Relaxed surfaces of La (Fm-3m)

Miller indices refer to the conventional cell with roughly a = 5.4 Å. A slab's termination, or an adsorbate's site, needn't be the most stable one. Unless it was free, the lattice is the bulk crystal's, which may come from another functional.

A (111) slab with OH added as an adsorbate (HLa12O), relaxed in RPBE with the first 6 atoms held:
14
Lattice="0 6.588 0 -5.7053 3.294 0 0 0 24.9568" pbc="T T F"
La 0 0 6.691
La -1.902 3.294 6.691
La -3.804 6.588 6.691
La -3.804 2.196 9.619
La 0 2.196 9.619
La -1.902 5.49 9.619
La -3.781 4.397 12.823
La -0.021 4.397 12.823
La -1.901 7.658 12.822
La -1.901 3.309 15.796
La -3.786 6.574 15.793
La -0.016 6.574 15.793
O -1.902 5.487 17.117
H -1.902 5.489 18.09

A (111) slab with OH added as an adsorbate (HLa12O), relaxed in RPBE with the first 6 atoms held:
14
Lattice="0 6.588 0 -5.7053 3.294 0 0 0 24.9568" pbc="T T F"
La 0 0 6.691
La -1.902 3.294 6.691
La -3.804 6.588 6.691
La -3.804 2.196 9.619
La 0 2.196 9.619
La -1.902 5.49 9.619
La -1.897 1.097 12.817
La -3.801 4.392 12.818
La -5.701 7.687 12.818
La -0.083 0.052 15.835
La -1.897 3.195 15.833
La -3.712 6.641 15.834
O -1.898 1.101 17.298
H -1.898 1.103 18.27
